Relaxed structures: P4/nmm LaOCl(001) on P42/mnm TiO2(100)

5 cells of LaOCl(001) on 6 of TiO2(100), with [2-10] along [001]; the film is strained by +0.1% and −3.2% in the plane and +2.0% along its normal. The learned potential PET-MAD placed the film on the substrate, for up to three pairs of terminations. DFT then relaxed up to 6 Å on each side of the interface, with the rest of the substrate held and the rest of the film rigid, and the same atoms of each slab alone.

The interface (30 Cl, 30 La, 126 O and 48 Ti atoms), relaxed in r2SCAN+rVV10:
234
Lattice="8.8722 0 0 0 9.175 0 0 0 53.76" pbc="T T F"
O 2.956 1.715 7.005
O 5.913 1.715 7.005
O 8.87 1.715 7.005
O 2.956 6.302 7.005
O 5.913 6.302 7.005
O 8.87 6.302 7.005
Ti 1.475 2.211 7.979
Ti 4.433 2.211 7.979
Ti 7.39 2.211 7.979
Ti 1.475 6.798 7.979
Ti 4.433 6.798 7.979
Ti 7.39 6.798 7.979
O 0.003 3.413 8.761
O 2.96 3.413 8.761
O 5.918 3.413 8.761
O 0.003 8 8.761
O 2.96 8 8.761
O 5.918 8 8.761
O 1.48 1.005 9.348
O 4.437 1.005 9.348
O 7.394 1.005 9.348
O 1.48 5.592 9.348
O 4.437 5.592 9.348
O 7.394 5.592 9.348
Ti 2.948 4.555 10.221
Ti 5.905 4.555 10.221
Ti 8.863 4.555 10.221
Ti 2.948 9.142 10.221
Ti 5.905 9.142 10.221
Ti 8.863 9.142 10.221
O 1.478 3.74 11.116
O 4.436 3.74 11.116
O 7.393 3.74 11.116
O 1.478 8.327 11.116
O 4.436 8.327 11.116
O 7.393 8.327 11.116
O 0.001 1.45 11.63
O 2.958 1.45 11.63
O 5.915 1.45 11.63
O 0.001 6.037 11.63
O 2.958 6.037 11.63
O 5.915 6.037 11.63
Ti 1.479 2.294 12.535
Ti 4.436 2.294 12.535
Ti 7.394 2.294 12.535
Ti 1.479 6.881 12.535
Ti 4.436 6.881 12.535
Ti 7.394 6.881 12.535
O 0 3.192 13.433
O 2.957 3.192 13.433
O 5.915 3.192 13.433
O 0 7.779 13.433
O 2.957 7.779 13.433
O 5.915 7.779 13.433
O 1.479 0.898 13.93
O 4.436 0.898 13.93
O 7.394 0.898 13.93
O 1.479 5.485 13.93
O 4.436 5.485 13.93
O 7.394 5.485 13.93
Ti 0 0 14.828
Ti 2.957 0 14.828
Ti 5.915 0 14.828
Ti 0 4.588 14.828
Ti 2.957 4.588 14.828
Ti 5.915 4.588 14.828
O 1.479 3.689 15.726
O 4.436 3.689 15.726
O 7.394 3.689 15.726
O 1.479 8.277 15.726
O 4.436 8.277 15.726
O 7.394 8.277 15.726
O 0 1.396 16.224
O 2.957 1.396 16.224
O 5.915 1.396 16.224
O 0 5.983 16.224
O 2.957 5.983 16.224
O 5.915 5.983 16.224
Ti 1.479 2.294 17.122
Ti 4.436 2.294 17.122
Ti 7.394 2.294 17.122
Ti 1.479 6.881 17.122
Ti 4.436 6.881 17.122
Ti 7.394 6.881 17.122
O 0 3.192 18.02
O 2.957 3.192 18.02
O 5.915 3.192 18.02
O 0 7.779 18.02
O 2.957 7.779 18.02
O 5.915 7.779 18.02
O 1.479 0.898 18.518
O 4.436 0.898 18.518
O 7.394 0.898 18.518
O 1.479 5.485 18.518
O 4.436 5.485 18.518
O 7.394 5.485 18.518
Ti 0 0 19.416
Ti 2.957 0 19.416
Ti 5.915 0 19.416
Ti 0 4.588 19.416
Ti 2.957 4.588 19.416
Ti 5.915 4.588 19.416
O 1.475 3.728 20.31
O 4.438 3.73 20.302
O 7.395 3.726 20.322
O 1.481 8.316 20.313
O 4.433 8.32 20.312
O 7.395 8.311 20.305
O 2.945 1.439 20.817
O 5.936 1.43 20.836
O 0.003 6.015 20.837
O 2.954 6.021 20.836
O 5.914 6.016 20.831
O 8.863 1.427 20.85
Ti 1.478 2.264 21.735
Ti 4.434 2.253 21.707
Ti 7.399 2.279 21.738
Ti 7.393 6.839 21.723
Ti 1.482 6.857 21.733
Ti 4.433 6.858 21.73
O 0.003 3.305 22.597
O 2.959 3.303 22.564
O 5.91 3.297 22.584
O 0.011 7.896 22.56
O 2.961 7.884 22.617
O 5.9 7.896 22.556
O 4.418 1.096 23.125
O 1.493 1.097 23.18
O 7.396 1.123 23.236
O 1.472 5.701 23.194
O 4.446 5.697 23.175
O 7.389 5.694 23.181
Ti 2.953 4.503 23.942
Ti 5.929 9.096 23.934
Ti 0.007 4.506 23.995
Ti 5.912 4.499 23.961
Ti 2.948 9.11 23.99
Ti 8.864 9.065 23.964
O 7.385 8.409 24.811
O 1.494 3.95 24.913
O 4.42 3.993 24.914
O 7.39 3.976 24.929
O 1.467 8.581 24.963
O 4.456 8.712 24.969
Cl 2.18 1.791 27.426
Cl 0.308 5.579 27.419
Cl 3.909 7.169 27.493
Cl 7.46 0.104 27.571
Cl 5.713 3.628 27.604
La 4.804 0.91 28.914
La 8.348 2.744 28.909
La 3.035 4.567 28.898
La 6.572 6.402 28.918
La 1.257 8.243 28.876
O 0.378 0.909 30.131
O 3.908 2.728 30.145
O 1.255 3.66 30.129
O 7.473 4.584 30.148
O 2.134 6.405 30.123
O 8.357 7.333 30.136
O 5.685 8.24 30.134
O 3.025 9.152 30.13
O 6.579 1.825 30.176
O 4.798 5.483 30.166
La 2.138 1.817 31.384
La 5.69 3.655 31.395
La 0.372 5.497 31.385
La 3.908 7.323 31.381
La 7.471 9.161 31.38
Cl 4.803 0.903 32.732
Cl 8.352 2.738 32.732
Cl 3.029 4.573 32.732
Cl 6.577 6.408 32.732
Cl 1.254 8.243 32.732
Cl 2.14 1.821 34.574
Cl 5.689 3.655 34.574
Cl 0.365 5.49 34.574
Cl 3.914 7.325 34.574
Cl 7.463 9.161 34.574
La 4.801 0.904 35.924
La 8.35 2.739 35.924
La 3.026 4.574 35.924
La 6.575 6.409 35.924
La 1.252 8.243 35.924
O 0.366 0.904 37.162
O 6.574 1.821 37.169
O 3.915 2.739 37.162
O 1.251 3.656 37.169
O 7.464 4.574 37.162
O 4.8 5.491 37.169
O 2.141 6.409 37.162
O 8.349 7.326 37.169
O 5.69 8.244 37.162
O 3.026 9.161 37.169
La 2.141 1.822 38.407
La 5.69 3.657 38.407
La 0.367 5.492 38.407
La 3.915 7.327 38.407
La 7.464 9.162 38.407
Cl 4.803 0.903 39.758
Cl 8.352 2.738 39.758
Cl 3.029 4.573 39.758
Cl 6.577 6.408 39.758
Cl 1.254 8.243 39.758
Cl 2.14 1.821 41.6
Cl 5.689 3.655 41.6
Cl 0.365 5.49 41.6
Cl 3.914 7.325 41.6
Cl 7.463 9.161 41.6
La 4.804 0.905 42.966
La 8.353 2.74 42.966
La 3.03 4.575 42.966
La 6.579 6.41 42.966
La 1.255 8.245 42.966
O 0.368 0.902 44.202
O 6.58 1.82 44.21
O 3.917 2.737 44.202
O 1.257 3.655 44.21
O 7.466 4.572 44.202
O 4.806 5.49 44.21
O 2.143 6.407 44.202
O 8.355 7.325 44.21
O 5.691 8.242 44.202
O 3.031 9.16 44.21
La 2.143 1.822 45.448
La 5.692 3.657 45.448
La 0.369 5.492 45.448
La 3.917 7.327 45.448
La 7.466 9.162 45.448
Cl 4.802 0.899 46.884
Cl 8.351 2.734 46.884
Cl 3.028 4.569 46.884
Cl 6.577 6.404 46.884
Cl 1.253 8.239 46.884

The strained slab of P4/nmm LaOCl(001) alone (30 Cl, 30 La and 30 O atoms), relaxed in r2SCAN+rVV10:
90
Lattice="8.8722 0 0 0 9.175 0 0 0 33.6" pbc="T T F"
Cl 2.136 1.828 7.08
Cl 5.685 3.663 7.08
Cl 0.361 5.498 7.08
Cl 3.91 7.333 7.08
Cl 7.459 9.168 7.08
La 4.798 0.913 8.52
La 8.347 2.748 8.52
La 3.023 4.583 8.52
La 6.572 6.418 8.52
La 1.249 8.253 8.52
O 0.362 0.911 9.756
O 6.573 1.829 9.764
O 3.911 2.746 9.756
O 1.249 3.664 9.764
O 7.46 4.581 9.756
O 4.798 5.499 9.764
O 2.136 6.416 9.756
O 8.347 7.334 9.764
O 5.685 8.251 9.756
O 3.024 9.169 9.764
La 2.136 1.83 11.001
La 5.685 3.665 11.001
La 0.362 5.5 11.001
La 3.911 7.335 11.001
La 7.46 9.17 11.001
Cl 4.796 0.911 12.368
Cl 8.345 2.746 12.368
Cl 3.022 4.581 12.368
Cl 6.571 6.416 12.368
Cl 1.248 8.251 12.368
Cl 2.133 1.828 14.21
Cl 5.682 3.663 14.21
Cl 0.359 5.498 14.21
Cl 3.908 7.333 14.21
Cl 7.457 9.168 14.21
La 4.794 0.911 15.56
La 8.343 2.746 15.56
La 3.02 4.581 15.56
La 6.569 6.416 15.56
La 1.246 8.251 15.56
O 0.36 0.912 16.798
O 6.568 1.828 16.805
O 3.909 2.747 16.798
O 1.245 3.663 16.805
O 7.458 4.582 16.798
O 4.793 5.498 16.805
O 2.135 6.417 16.798
O 8.342 7.333 16.805
O 5.683 8.252 16.798
O 3.019 9.168 16.805
La 2.135 1.83 18.043
La 5.683 3.665 18.043
La 0.36 5.5 18.043
La 3.909 7.335 18.043
La 7.458 9.17 18.043
Cl 4.796 0.911 19.394
Cl 8.345 2.746 19.394
Cl 3.022 4.581 19.394
Cl 6.571 6.416 19.394
Cl 1.248 8.251 19.394
Cl 2.133 1.828 21.236
Cl 5.682 3.663 21.236
Cl 0.359 5.498 21.236
Cl 3.908 7.333 21.236
Cl 7.457 9.168 21.236
La 4.798 0.912 22.602
La 8.347 2.747 22.602
La 3.023 4.582 22.602
La 6.572 6.417 22.602
La 1.249 8.252 22.602
O 0.362 0.91 23.837
O 6.574 1.827 23.846
O 3.91 2.745 23.837
O 1.25 3.662 23.846
O 7.459 4.58 23.837
O 4.799 5.497 23.846
O 2.136 6.415 23.837
O 8.348 7.332 23.846
O 5.685 8.25 23.837
O 3.025 9.167 23.846
La 2.136 1.829 25.083
La 5.685 3.664 25.083
La 0.362 5.499 25.083
La 3.911 7.334 25.083
La 7.46 9.169 25.083
Cl 4.796 0.907 26.52
Cl 8.345 2.742 26.52
Cl 3.021 4.577 26.52
Cl 6.57 6.412 26.52
Cl 1.247 8.247 26.52
